Relaxed structures from a DFT study of an adlayer of acac on Al-terminated θ-CuAl2(001)

They can include metastable forms and reference structures, such as a clean host or a free molecule. Learned potentials proposed many of the starting structures, and made any amorphous part.

A slab (Al64C10Cu24H14O4), relaxed in rev-vdW-DF2 with the first 48 atoms held:
116
Lattice="12.0884 0 0 0 12.0884 0 0 0 27.5" pbc="T T F"
Al 3.979 0.957 6
Al 10.023 0.957 6
Al 0.957 2.065 6
Al 7.001 2.065 6
Al 5.088 3.979 6
Al 11.132 3.979 6
Al 2.065 5.088 6
Al 8.11 5.088 6
Al 3.979 7.001 6
Al 10.023 7.001 6
Al 0.957 8.11 6
Al 7.001 8.11 6
Al 5.088 10.023 6
Al 11.132 10.023 6
Al 2.065 11.132 6
Al 8.11 11.132 6
Cu 0 0 7.218
Cu 6.044 0 7.218
Cu 3.022 3.022 7.218
Cu 9.066 3.022 7.218
Cu 0 6.044 7.218
Cu 6.044 6.044 7.218
Cu 3.022 9.066 7.218
Cu 9.066 9.066 7.218
Al 2.065 0.957 8.435
Al 8.11 0.957 8.435
Al 5.088 2.065 8.435
Al 11.132 2.065 8.435
Al 0.957 3.979 8.435
Al 7.001 3.979 8.435
Al 3.979 5.088 8.435
Al 10.023 5.088 8.435
Al 2.065 7.001 8.435
Al 8.11 7.001 8.435
Al 5.088 8.11 8.435
Al 11.132 8.11 8.435
Al 0.957 10.023 8.435
Al 7.001 10.023 8.435
Al 3.979 11.132 8.435
Al 10.023 11.132 8.435
Cu 0 0 9.653
Cu 6.044 0 9.653
Cu 3.022 3.022 9.653
Cu 9.066 3.022 9.653
Cu 0 6.044 9.653
Cu 6.044 6.044 9.653
Cu 3.022 9.066 9.653
Cu 9.066 9.066 9.653
Al 8.134 11.145 10.746
Al 0.925 2.075 10.801
Al 6.981 2.067 10.828
Al 5.093 3.969 10.8
Al 11.13 3.971 10.798
Al 8.11 5.048 10.848
Al 2.062 5.053 10.85
Al 3.952 6.962 10.774
Al 10.001 6.958 10.784
Al 0.947 8.161 10.81
Al 6.985 8.168 10.825
Al 2.072 11.132 10.771
Al 3.994 0.935 10.89
Al 10.047 0.947 10.886
Al 5.048 10.07 10.92
Al 11.107 10.056 10.887
Cu 0.039 6.062 12.139
Cu 6.08 6.062 12.133
Cu 9.092 9.053 12.147
Cu 6.04 12.079 12.074
Cu 12.071 12.079 12.076
Cu 3.027 2.981 12.152
Cu 9.076 2.966 12.163
Cu 3.033 9.079 12.154
Al 8.176 0.808 13.028
Al 2.089 0.853 13.016
Al 0.805 3.833 13.049
Al 5.178 8.159 12.998
Al 11.265 8.182 12.984
Al 6.873 3.858 13.066
Al 2.221 6.89 13.058
Al 8.264 6.869 13.056
Al 4.056 5.015 13.174
Al 10.106 5 13.179
Al 7.254 10.264 13.243
Al 5.041 1.992 13.34
Al 1.265 10.335 13.327
Al 11.062 1.943 13.398
Al 10.095 11.09 13.453
Al 4.097 11.252 13.607
O 0.014 9.279 14.249
O 6.048 9.244 14.258
O 4.782 0.844 14.811
O 10.914 1.049 14.976
C 5.088 10.165 15.044
C 11.134 10.232 15.008
H 3.703 8.513 15.415
H 9.757 8.583 15.437
C 5.719 0.385 15.693
C 11.859 0.454 15.723
C 12.014 11.188 15.733
H 6.996 2.104 15.809
C 5.925 11.136 15.799
H 1.16 2.081 15.868
C 4.309 9.249 15.972
C 10.358 9.343 15.967
H 0.657 10.767 16.438
C 0.63 1.376 16.534
C 6.444 1.425 16.482
H 3.615 9.85 16.582
H 9.662 9.965 16.553
H 6.634 10.77 16.553
H 4.983 8.701 16.655
H 11.034 8.825 16.671
H 5.729 2.047 17.044
H 1.37 0.825 17.128
H 7.154 0.966 17.181
H 0.004 1.986 17.203

A slab (Al64C15Cu24H21O6), relaxed in rev-vdW-DF2 with the first 48 atoms held:
130
Lattice="12.0884 0 0 0 12.0884 0 0 0 27.5" pbc="T T F"
Al 3.979 0.957 6
Al 10.023 0.957 6
Al 0.957 2.065 6
Al 7.001 2.065 6
Al 5.088 3.979 6
Al 11.132 3.979 6
Al 2.065 5.088 6
Al 8.11 5.088 6
Al 3.979 7.001 6
Al 10.023 7.001 6
Al 0.957 8.11 6
Al 7.001 8.11 6
Al 5.088 10.023 6
Al 11.132 10.023 6
Al 2.065 11.132 6
Al 8.11 11.132 6
Cu 0 0 7.218
Cu 6.044 0 7.218
Cu 3.022 3.022 7.218
Cu 9.066 3.022 7.218
Cu 0 6.044 7.218
Cu 6.044 6.044 7.218
Cu 3.022 9.066 7.218
Cu 9.066 9.066 7.218
Al 2.065 0.957 8.435
Al 8.11 0.957 8.435
Al 5.088 2.065 8.435
Al 11.132 2.065 8.435
Al 0.957 3.979 8.435
Al 7.001 3.979 8.435
Al 3.979 5.088 8.435
Al 10.023 5.088 8.435
Al 2.065 7.001 8.435
Al 8.11 7.001 8.435
Al 5.088 8.11 8.435
Al 11.132 8.11 8.435
Al 0.957 10.023 8.435
Al 7.001 10.023 8.435
Al 3.979 11.132 8.435
Al 10.023 11.132 8.435
Cu 0 0 9.653
Cu 6.044 0 9.653
Cu 3.022 3.022 9.653
Cu 9.066 3.022 9.653
Cu 0 6.044 9.653
Cu 6.044 6.044 9.653
Cu 3.022 9.066 9.653
Cu 9.066 9.066 9.653
Al 0.922 2.075 10.737
Al 6.965 2.089 10.732
Al 11.123 3.952 10.75
Al 6.941 8.149 10.719
Al 2.07 5.096 10.808
Al 8.152 5.103 10.844
Al 3.961 6.992 10.783
Al 0.947 8.075 10.825
Al 11.122 10.007 10.813
Al 2.105 11.185 10.794
Al 8.138 11.181 10.838
Al 4.002 0.988 10.918
Al 10.03 0.978 10.923
Al 5.05 3.96 10.855
Al 10.079 7.041 10.945
Al 5.029 10.065 10.882
Cu 2.994 3.035 12.128
Cu 9.069 3.024 12.14
Cu 0.013 5.997 12.076
Cu 6.045 5.956 12.119
Cu 9.086 9.062 12.122
Cu 12.024 12.075 12.142
Cu 3.035 9.072 12.176
Cu 5.99 12.049 12.152
Al 0.849 9.895 12.883
Al 1.992 0.943 13.024
Al 0.785 3.808 13.024
Al 6.842 3.774 13.035
Al 8.059 7.006 13.016
Al 6.927 9.844 13.026
Al 7.952 1.025 13.083
Al 3.731 5.314 13.051
Al 5.082 7.964 13.123
Al 10.17 4.966 13.163
Al 10.05 10.95 13.311
Al 4.983 1.977 13.428
Al 1.792 7.156 13.412
Al 11.031 1.948 13.464
Al 4.11 10.881 13.507
Al 11.119 8.345 14.062
O 9.159 6.114 14.24
O 9.071 0.146 14.288
O 3.073 0.158 14.318
O 0.629 7.413 14.945
O 10.606 10.087 14.897
C 3.958 1.168 15.046
O 4.964 10.402 15.016
C 10.05 1.006 15.064
H 2.328 2.62 15.2
C 9.977 7.028 15.159
H 8.595 2.613 15.36
H 8.214 8.258 15.559
C 3.037 2.074 15.845
H 1.969 5.208 15.804
C 0.198 6.411 15.787
C 11.199 10.914 15.846
C 10.943 0.151 15.891
C 4.939 0.506 15.942
C 10.958 6.175 15.886
C 5.386 11.317 15.92
C 9.232 1.935 15.953
C 8.953 7.642 16.103
H 0.92 9.802 16.177
H 7.354 10.548 16.282
H 3.634 2.826 16.385
C 1.272 5.681 16.518
H 8.59 1.359 16.643
H 2.461 1.488 16.586
H 9.91 2.564 16.552
H 10.605 5.414 16.595
H 11.484 0.708 16.662
H 5.36 1.17 16.702
H 8.407 6.857 16.657
H 9.449 8.302 16.83
C 0.069 10.21 16.751
C 6.436 10.792 16.85
H 1.869 6.381 17.125
H 0.848 4.905 17.169
H 11.67 9.357 17.254
H 6.095 9.86 17.329
H 0.461 10.891 17.516
H 6.696 11.523 17.627

A slab (Al64C15Cu24H21O6), relaxed in rev-vdW-DF2 with the first 48 atoms held:
130
Lattice="12.0884 0 0 0 12.0884 0 0 0 27.5" pbc="T T F"
Al 3.979 0.957 6
Al 10.023 0.957 6
Al 0.957 2.065 6
Al 7.001 2.065 6
Al 5.088 3.979 6
Al 11.132 3.979 6
Al 2.065 5.088 6
Al 8.11 5.088 6
Al 3.979 7.001 6
Al 10.023 7.001 6
Al 0.957 8.11 6
Al 7.001 8.11 6
Al 5.088 10.023 6
Al 11.132 10.023 6
Al 2.065 11.132 6
Al 8.11 11.132 6
Cu 0 0 7.218
Cu 6.044 0 7.218
Cu 3.022 3.022 7.218
Cu 9.066 3.022 7.218
Cu 0 6.044 7.218
Cu 6.044 6.044 7.218
Cu 3.022 9.066 7.218
Cu 9.066 9.066 7.218
Al 2.065 0.957 8.435
Al 8.11 0.957 8.435
Al 5.088 2.065 8.435
Al 11.132 2.065 8.435
Al 0.957 3.979 8.435
Al 7.001 3.979 8.435
Al 3.979 5.088 8.435
Al 10.023 5.088 8.435
Al 2.065 7.001 8.435
Al 8.11 7.001 8.435
Al 5.088 8.11 8.435
Al 11.132 8.11 8.435
Al 0.957 10.023 8.435
Al 7.001 10.023 8.435
Al 3.979 11.132 8.435
Al 10.023 11.132 8.435
Cu 0 0 9.653
Cu 6.044 0 9.653
Cu 3.022 3.022 9.653
Cu 9.066 3.022 9.653
Cu 0 6.044 9.653
Cu 6.044 6.044 9.653
Cu 3.022 9.066 9.653
Cu 9.066 9.066 9.653
Al 6.942 2.112 10.705
Al 6.968 8.137 10.72
Al 3.951 0.942 10.802
Al 0.957 2.033 10.806
Al 11.164 3.936 10.76
Al 2.096 5.112 10.841
Al 8.163 5.157 10.811
Al 0.979 8.034 10.829
Al 5.071 10.004 10.817
Al 11.127 9.981 10.806
Al 2.057 11.139 10.816
Al 10.033 0.979 10.921
Al 5.013 4.007 10.889
Al 3.983 7.013 10.906
Al 8.147 11.162 10.851
Al 10.102 7.062 10.967
Cu 2.992 3.05 12.147
Cu 9.113 3.052 12.124
Cu 0.038 5.966 12.1
Cu 5.965 5.994 12.134
Cu 3.018 9.035 12.125
Cu 9.074 9.072 12.127
Cu 6.045 12.026 12.112
Cu 12.006 12.05 12.145
Al 0.814 9.867 12.912
Al 6.927 3.839 12.981
Al 6.876 9.848 13.04
Al 7.967 1.081 13.054
Al 5.073 1.987 13.121
Al 0.792 3.785 13.071
Al 10.072 5.076 13.106
Al 7.913 7.092 13.052
Al 3.885 11.193 13.071
Al 2.001 0.954 13.152
Al 10.011 10.989 13.305
Al 3.904 5 13.413
Al 5.043 8.007 13.381
Al 11.054 1.93 13.47
Al 1.569 7.249 13.521
Al 10.972 8.375 14.136
O 9.012 6.162 14.22
O 9.036 0.192 14.288
O 3.006 6.414 14.317
O 4.535 4.306 14.945
O 10.522 10.115 14.91
C 4.045 7.28 15.036
O 0.416 7.403 15.043
C 10.029 1.034 15.066
C 9.784 7.059 15.187
H 2.739 9.036 15.213
H 8.624 2.691 15.309
H 8.022 8.307 15.562
C 12.055 6.375 15.849
C 3.356 8.373 15.841
C 10.868 0.162 15.93
C 9.228 2.005 15.926
H 1.7 5.094 15.886
C 5.074 5.103 15.896
C 10.721 6.173 15.924
C 4.878 6.444 15.938
C 11.085 10.918 15.897
C 8.735 7.662 16.108
H 4.135 9.003 16.299
H 0.709 9.702 16.348
H 6.767 3.876 16.372
H 9.915 2.622 16.525
H 8.556 1.462 16.615
H 10.331 5.399 16.597
C 0.99 5.573 16.578
H 8.158 6.872 16.622
H 11.381 0.702 16.731
H 5.377 6.999 16.737
H 2.729 7.965 16.653
C 5.918 4.361 16.886
H 9.219 8.293 16.869
C 11.945 10.176 16.864
H 0.496 4.797 17.178
H 1.594 6.209 17.244
H 5.332 3.555 17.356
H 11.378 9.365 17.354
H 0.246 10.847 17.64
H 6.309 5.024 17.669

A slab (Al64C15Cu24H21O6), relaxed in rev-vdW-DF2 with the first 48 atoms held:
130
Lattice="12.0884 0 0 0 12.0884 0 0 0 27.5" pbc="T T F"
Al 3.979 0.957 6
Al 10.023 0.957 6
Al 0.957 2.065 6
Al 7.001 2.065 6
Al 5.088 3.979 6
Al 11.132 3.979 6
Al 2.065 5.088 6
Al 8.11 5.088 6
Al 3.979 7.001 6
Al 10.023 7.001 6
Al 0.957 8.11 6
Al 7.001 8.11 6
Al 5.088 10.023 6
Al 11.132 10.023 6
Al 2.065 11.132 6
Al 8.11 11.132 6
Cu 0 0 7.218
Cu 6.044 0 7.218
Cu 3.022 3.022 7.218
Cu 9.066 3.022 7.218
Cu 0 6.044 7.218
Cu 6.044 6.044 7.218
Cu 3.022 9.066 7.218
Cu 9.066 9.066 7.218
Al 2.065 0.957 8.435
Al 8.11 0.957 8.435
Al 5.088 2.065 8.435
Al 11.132 2.065 8.435
Al 0.957 3.979 8.435
Al 7.001 3.979 8.435
Al 3.979 5.088 8.435
Al 10.023 5.088 8.435
Al 2.065 7.001 8.435
Al 8.11 7.001 8.435
Al 5.088 8.11 8.435
Al 11.132 8.11 8.435
Al 0.957 10.023 8.435
Al 7.001 10.023 8.435
Al 3.979 11.132 8.435
Al 10.023 11.132 8.435
Cu 0 0 9.653
Cu 6.044 0 9.653
Cu 3.022 3.022 9.653
Cu 9.066 3.022 9.653
Cu 0 6.044 9.653
Cu 6.044 6.044 9.653
Cu 3.022 9.066 9.653
Cu 9.066 9.066 9.653
Al 6.943 2.112 10.706
Al 6.968 8.137 10.719
Al 3.951 0.942 10.802
Al 0.958 2.032 10.806
Al 11.164 3.935 10.759
Al 2.097 5.112 10.84
Al 8.164 5.158 10.811
Al 0.979 8.034 10.829
Al 5.07 10.004 10.817
Al 11.126 9.982 10.806
Al 2.056 11.139 10.816
Al 10.033 0.98 10.921
Al 5.014 4.007 10.888
Al 3.983 7.013 10.906
Al 8.147 11.163 10.851
Al 10.102 7.063 10.968
Cu 2.994 3.05 12.147
Cu 9.113 3.053 12.124
Cu 0.039 5.965 12.098
Cu 5.965 5.994 12.134
Cu 3.017 9.035 12.124
Cu 9.073 9.073 12.127
Cu 6.046 12.026 12.113
Cu 12.005 12.05 12.146
Al 0.812 9.866 12.913
Al 6.926 3.84 12.98
Al 6.875 9.848 13.039
Al 7.965 1.084 13.057
Al 5.074 1.987 13.12
Al 0.793 3.784 13.067
Al 10.071 5.078 13.104
Al 7.911 7.094 13.053
Al 3.884 11.193 13.071
Al 2 0.955 13.152
Al 10.011 10.99 13.306
Al 3.906 4.999 13.415
Al 5.042 8.008 13.379
Al 11.055 1.93 13.47
Al 1.57 7.246 13.52
Al 10.972 8.376 14.139
O 9.011 6.163 14.218
O 9.036 0.193 14.288
O 3.007 6.414 14.317
O 4.538 4.309 14.947
O 10.52 10.116 14.912
C 4.045 7.282 15.034
O 0.414 7.397 15.04
C 10.029 1.036 15.065
C 9.783 7.059 15.188
H 2.737 9.036 15.209
H 8.637 2.702 15.306
H 8.023 8.309 15.562
C 12.053 6.365 15.842
C 3.353 8.374 15.838
C 10.868 0.164 15.93
C 9.229 2.008 15.924
H 1.666 5.044 15.852
C 5.078 5.108 15.896
C 10.719 6.169 15.922
C 4.88 6.448 15.937
C 11.084 10.92 15.897
C 8.732 7.66 16.109
H 4.131 9.006 16.297
H 6.768 3.877 16.374
H 0.705 9.698 16.353
H 9.918 2.617 16.531
H 8.547 1.468 16.605
H 10.328 5.392 16.592
C 0.987 5.55 16.557
H 8.15 6.868 16.615
H 2.726 7.966 16.649
H 11.381 0.704 16.73
H 5.38 7.005 16.734
C 5.923 4.368 16.888
H 9.214 8.285 16.875
C 11.943 10.178 16.867
H 0.492 4.794 17.181
H 1.626 6.18 17.196
H 5.336 3.567 17.366
H 11.372 9.371 17.359
H 0.246 10.85 17.641
H 6.319 5.034 17.665

A slab (Al64C15Cu24H21O6), relaxed in rev-vdW-DF2 with the first 48 atoms held:
130
Lattice="12.0884 0 0 0 12.0884 0 0 0 27.5" pbc="T T F"
Al 3.979 0.957 6
Al 10.023 0.957 6
Al 0.957 2.065 6
Al 7.001 2.065 6
Al 5.088 3.979 6
Al 11.132 3.979 6
Al 2.065 5.088 6
Al 8.11 5.088 6
Al 3.979 7.001 6
Al 10.023 7.001 6
Al 0.957 8.11 6
Al 7.001 8.11 6
Al 5.088 10.023 6
Al 11.132 10.023 6
Al 2.065 11.132 6
Al 8.11 11.132 6
Cu 0 0 7.218
Cu 6.044 0 7.218
Cu 3.022 3.022 7.218
Cu 9.066 3.022 7.218
Cu 0 6.044 7.218
Cu 6.044 6.044 7.218
Cu 3.022 9.066 7.218
Cu 9.066 9.066 7.218
Al 2.065 0.957 8.435
Al 8.11 0.957 8.435
Al 5.088 2.065 8.435
Al 11.132 2.065 8.435
Al 0.957 3.979 8.435
Al 7.001 3.979 8.435
Al 3.979 5.088 8.435
Al 10.023 5.088 8.435
Al 2.065 7.001 8.435
Al 8.11 7.001 8.435
Al 5.088 8.11 8.435
Al 11.132 8.11 8.435
Al 0.957 10.023 8.435
Al 7.001 10.023 8.435
Al 3.979 11.132 8.435
Al 10.023 11.132 8.435
Cu 0 0 9.653
Cu 6.044 0 9.653
Cu 3.022 3.022 9.653
Cu 9.066 3.022 9.653
Cu 0 6.044 9.653
Cu 6.044 6.044 9.653
Cu 3.022 9.066 9.653
Cu 9.066 9.066 9.653
Al 10.005 0.897 10.726
Al 3.932 6.932 10.732
Al 8.113 11.112 10.745
Al 2.127 11.179 10.741
Al 0.958 2.076 10.834
Al 6.983 2.091 10.848
Al 5.106 3.981 10.816
Al 8.149 5.085 10.788
Al 0.915 8.117 10.819
Al 4.04 0.984 10.925
Al 11.136 3.986 10.884
Al 2.013 5 10.921
Al 10.047 7.005 10.887
Al 6.999 8.161 10.851
Al 11.105 10.014 10.893
Al 5.057 10.08 10.939
Cu 6.105 0.004 12.078
Cu 9.087 2.949 12.063
Cu 6.13 6.105 12.114
Cu 3.032 9.082 12.13
Cu 9.077 9.058 12.107
Cu 12.086 12.041 12.107
Cu 3.041 2.987 12.221
Cu 0.011 6.005 12.191
Al 2.146 0.737 13.027
Al 8.291 0.799 12.999
Al 11.172 2.012 12.983
Al 2.242 6.91 13.044
Al 5.116 8.125 13.023
Al 0.935 9.927 12.994
Al 7.042 3.991 13.13
Al 4.155 5.07 13.15
Al 8.296 6.834 13.158
Al 7.225 10.207 13.229
Al 5.189 2.084 13.336
Al 10.021 4.824 13.363
Al 10.962 7.809 13.411
Al 10.114 11.037 13.406
Al 1.241 4.097 13.533
Al 4.195 11.357 13.639
O 11.943 3.069 14.305
O 11.929 9.121 14.318
O 6.014 9.211 14.27
O 9.632 7.496 14.688
O 4.927 0.87 14.785
C 10.91 3.933 15.023
O 1.682 4.962 15.044
C 11.051 10.152 15.037
C 5.105 10.182 15.054
H 9.525 2.249 15.223
H 0.651 11.527 15.248
H 3.647 8.601 15.43
C 5.831 0.382 15.685
C 9.373 8.341 15.744
H 7.102 2.101 15.819
C 10.047 2.993 15.849
C 5.986 11.125 15.8
C 11.542 4.955 15.891
C 0.729 5.407 15.898
C 10.029 9.51 15.902
C 11.989 11.01 15.87
C 4.276 9.316 15.987
H 7.368 7.679 16.108
H 1.522 7.37 16.227
H 9.278 3.571 16.385
H 11.414 11.792 16.392
C 6.567 1.403 16.485
H 10.66 2.456 16.597
H 10.851 5.406 16.608
H 3.602 9.954 16.58
H 0.43 10.402 16.625
H 6.675 10.74 16.564
C 8.314 7.822 16.662
H 4.915 8.746 16.687
C 1.214 6.487 16.817
H 9.752 10.103 16.779
H 5.859 2.008 17.073
H 8.602 6.84 17.074
H 7.29 0.93 17.163
H 2.102 6.146 17.374
H 0.437 6.799 17.526
H 8.129 8.515 17.493

A slab (Al64C20Cu24H28O8), relaxed in rev-vdW-DF2 with the first 48 atoms held:
144
Lattice="12.0884 0 0 0 12.0884 0 0 0 27.5" pbc="T T F"
Al 3.979 0.957 6
Al 10.023 0.957 6
Al 0.957 2.065 6
Al 7.001 2.065 6
Al 5.088 3.979 6
Al 11.132 3.979 6
Al 2.065 5.088 6
Al 8.11 5.088 6
Al 3.979 7.001 6
Al 10.023 7.001 6
Al 0.957 8.11 6
Al 7.001 8.11 6
Al 5.088 10.023 6
Al 11.132 10.023 6
Al 2.065 11.132 6
Al 8.11 11.132 6
Cu 0 0 7.218
Cu 6.044 0 7.218
Cu 3.022 3.022 7.218
Cu 9.066 3.022 7.218
Cu 0 6.044 7.218
Cu 6.044 6.044 7.218
Cu 3.022 9.066 7.218
Cu 9.066 9.066 7.218
Al 2.065 0.957 8.435
Al 8.11 0.957 8.435
Al 5.088 2.065 8.435
Al 11.132 2.065 8.435
Al 0.957 3.979 8.435
Al 7.001 3.979 8.435
Al 3.979 5.088 8.435
Al 10.023 5.088 8.435
Al 2.065 7.001 8.435
Al 8.11 7.001 8.435
Al 5.088 8.11 8.435
Al 11.132 8.11 8.435
Al 0.957 10.023 8.435
Al 7.001 10.023 8.435
Al 3.979 11.132 8.435
Al 10.023 11.132 8.435
Cu 0 0 9.653
Cu 6.044 0 9.653
Cu 3.022 3.022 9.653
Cu 9.066 3.022 9.653
Cu 0 6.044 9.653
Cu 6.044 6.044 9.653
Cu 3.022 9.066 9.653
Cu 9.066 9.066 9.653
Al 6.965 2.1 10.693
Al 6.972 8.123 10.713
Al 0.927 2.063 10.758
Al 11.133 3.95 10.77
Al 8.138 5.157 10.821
Al 0.978 8.035 10.83
Al 11.115 9.986 10.818
Al 2.099 11.15 10.807
Al 3.991 0.972 10.912
Al 10.024 0.979 10.935
Al 5.016 3.963 10.867
Al 2.078 5.098 10.856
Al 3.965 6.993 10.885
Al 5.082 10.022 10.851
Al 8.12 11.178 10.872
Al 10.072 7.089 10.97
Cu 6.015 0.011 12.08
Cu 2.971 3.003 12.14
Cu 9.091 3.058 12.126
Cu 5.954 5.947 12.105
Cu 12.079 5.976 12.097
Cu 3.03 9.054 12.141
Cu 9.017 9.109 12.146
Cu 12.011 12.046 12.157
Al 0.796 9.842 12.901
Al 2.027 0.852 13.009
Al 6.866 3.777 12.959
Al 7.869 1.141 13.127
Al 0.757 3.788 13.052
Al 9.945 5.173 13.054
Al 7.738 7.224 13.154
Al 6.824 9.887 13.157
Al 3.848 5.003 13.34
Al 5.016 7.892 13.341
Al 4.171 10.89 13.324
Al 9.974 11.033 13.299
Al 11.04 1.939 13.464
Al 4.956 2.014 13.491
Al 1.514 7.235 13.531
Al 10.934 8.4 14.141
O 8.909 6.241 14.213
O 3.149 0.013 14.284
O 9.002 0.233 14.3
O 2.957 6.384 14.304
O 5.48 10.525 14.639
O 4.514 4.277 14.858
O 10.486 10.152 14.909
C 4.013 7.234 15.021
C 3.976 1.038 15.057
C 10.009 1.068 15.07
O 0.367 7.389 15.056
C 9.729 7.085 15.184
H 2.723 8.997 15.228
H 2.235 2.34 15.28
H 8.651 2.762 15.308
H 7.993 8.338 15.621
C 5.706 11.349 15.725
H 1.618 5.047 15.83
C 5.072 5.052 15.822
C 11.988 6.344 15.827
C 3.33 8.314 15.846
C 10.847 0.194 15.932
C 5.005 0.397 15.913
C 2.97 1.801 15.903
C 9.23 2.058 15.927
C 10.651 6.155 15.886
C 4.855 6.386 15.902
C 11.066 10.951 15.889
C 8.716 7.687 16.146
H 7.743 10.781 16.096
H 6.751 3.778 16.221
H 4.106 8.928 16.328
H 0.712 9.751 16.302
H 3.477 2.559 16.514
H 9.933 2.655 16.53
H 10.247 5.364 16.531
C 0.909 5.506 16.537
H 2.425 1.104 16.566
H 8.539 1.536 16.614
H 2.687 7.889 16.635
C 6.781 10.852 16.635
H 11.373 0.733 16.725
H 5.36 6.929 16.705
H 8.146 6.896 16.667
H 5.258 0.973 16.809
C 5.953 4.303 16.775
C 11.95 10.208 16.836
H 9.224 8.309 16.899
H 6.542 9.844 17.015
H 0.405 4.715 17.108
H 1.515 6.116 17.226
H 5.383 3.53 17.318
H 11.402 9.385 17.327
H 6.413 4.976 17.511
H 6.919 11.527 17.49
H 0.256 10.877 17.612

A slab (Al64C20Cu24H28O8), relaxed in rev-vdW-DF2 with the first 48 atoms held:
144
Lattice="12.0884 0 0 0 12.0884 0 0 0 27.5" pbc="T T F"
Al 3.979 0.957 6
Al 10.023 0.957 6
Al 0.957 2.065 6
Al 7.001 2.065 6
Al 5.088 3.979 6
Al 11.132 3.979 6
Al 2.065 5.088 6
Al 8.11 5.088 6
Al 3.979 7.001 6
Al 10.023 7.001 6
Al 0.957 8.11 6
Al 7.001 8.11 6
Al 5.088 10.023 6
Al 11.132 10.023 6
Al 2.065 11.132 6
Al 8.11 11.132 6
Cu 0 0 7.218
Cu 6.044 0 7.218
Cu 3.022 3.022 7.218
Cu 9.066 3.022 7.218
Cu 0 6.044 7.218
Cu 6.044 6.044 7.218
Cu 3.022 9.066 7.218
Cu 9.066 9.066 7.218
Al 2.065 0.957 8.435
Al 8.11 0.957 8.435
Al 5.088 2.065 8.435
Al 11.132 2.065 8.435
Al 0.957 3.979 8.435
Al 7.001 3.979 8.435
Al 3.979 5.088 8.435
Al 10.023 5.088 8.435
Al 2.065 7.001 8.435
Al 8.11 7.001 8.435
Al 5.088 8.11 8.435
Al 11.132 8.11 8.435
Al 0.957 10.023 8.435
Al 7.001 10.023 8.435
Al 3.979 11.132 8.435
Al 10.023 11.132 8.435
Cu 0 0 9.653
Cu 6.044 0 9.653
Cu 3.022 3.022 9.653
Cu 9.066 3.022 9.653
Cu 0 6.044 9.653
Cu 6.044 6.044 9.653
Cu 3.022 9.066 9.653
Cu 9.066 9.066 9.653
Al 0.917 2.072 10.747
Al 6.956 2.088 10.689
Al 6.975 8.126 10.709
Al 5.028 3.954 10.846
Al 11.125 3.959 10.766
Al 2.068 5.118 10.837
Al 8.117 5.137 10.839
Al 0.988 8.035 10.834
Al 5.088 10.022 10.845
Al 11.129 9.976 10.813
Al 2.118 11.171 10.806
Al 8.151 11.163 10.843
Al 4.034 1.002 10.948
Al 10.046 0.98 10.931
Al 3.973 7.011 10.888
Al 10.054 7.071 10.953
Cu 2.943 3.026 12.117
Cu 9.099 3.04 12.136
Cu 5.948 5.93 12.116
Cu 12.061 5.995 12.105
Cu 6.066 12.061 12.06
Cu 3.059 9.086 12.15
Cu 9.034 9.097 12.151
Cu 12.039 12.041 12.156
Al 6.846 3.67 12.949
Al 0.813 9.848 12.901
Al 2.039 0.895 12.995
Al 0.723 3.799 13.043
Al 7.969 1.035 13.056
Al 9.932 5.168 13.054
Al 7.744 7.216 13.143
Al 3.741 5.132 13.194
Al 6.839 9.898 13.169
Al 4.194 10.947 13.334
Al 10.04 10.987 13.311
Al 5.036 7.897 13.361
Al 11.058 1.913 13.472
Al 1.454 7.293 13.55
Al 4.671 2.508 13.88
O 8.893 6.227 14.222
Al 10.918 8.376 14.153
O 3.162 0.082 14.274
O 9.054 0.179 14.303
O 2.906 6.426 14.286
O 5.434 10.566 14.685
O 4.241 4.201 14.776
O 10.532 10.118 14.935
C 3.998 7.19 15.017
C 10.038 1.031 15.078
O 0.34 7.403 15.101
C 3.869 1.076 15.167
C 9.708 7.067 15.194
H 8.648 2.702 15.3
H 2.807 9.004 15.292
H 2.004 2.182 15.475
H 7.979 8.334 15.632
C 4.914 4.914 15.76
C 4.793 6.255 15.849
C 5.646 11.392 15.767
C 10.877 0.167 15.949
C 9.236 2.011 15.926
H 1.617 5.077 15.853
C 10.631 6.139 15.899
C 11.965 6.343 15.855
C 3.375 8.271 15.889
C 11.1 10.923 15.917
C 4.933 0.431 15.979
C 2.775 1.653 16.063
H 6.435 3.436 16.113
H 7.697 10.862 16.118
C 8.697 7.676 16.155
H 4.179 8.828 16.392
H 0.756 9.747 16.358
H 9.925 2.623 16.53
H 10.227 5.334 16.527
H 2.284 0.845 16.636
H 8.551 1.479 16.612
C 0.892 5.51 16.561
H 5.373 6.74 16.64
H 11.393 0.712 16.745
C 5.744 4.083 16.683
H 8.122 6.888 16.677
H 2.706 7.853 16.66
C 6.739 10.908 16.666
H 3.194 2.382 16.772
H 5.19 0.989 16.885
H 9.211 8.293 16.909
C 11.977 10.189 16.877
H 6.522 9.891 17.034
H 0.396 4.699 17.111
H 5.116 3.42 17.302
H 1.477 6.118 17.27
H 6.336 4.719 17.354
H 11.431 9.355 17.352
H 6.87 11.574 17.53
H 0.255 10.86 17.664
